Relaxed crystal structures

LiUCu2P2 (P-3m1), relaxed in PBE:
{"group": "P-3m1", "cell": {"a": 3.949, "c": 6.683}, "sites": [["U", "1a", 0, 0, 0], ["Li", "1b", 0, 0, 0.5], ["Cu", "2d", "1/3", "2/3", 0.3344], ["P", "2d", "1/3", "2/3", 0.7371]]}

KUCu2P2 (P-3m1), relaxed in PBE:
{"group": "P-3m1", "cell": {"a": 4.014, "c": 8.818}, "sites": [["U", "1a", 0, 0, 0], ["K", "1b", 0, 0, 0.5], ["Cu", "2d", "1/3", "2/3", 0.2076], ["P", "2d", "1/3", "2/3", 0.7951]]}
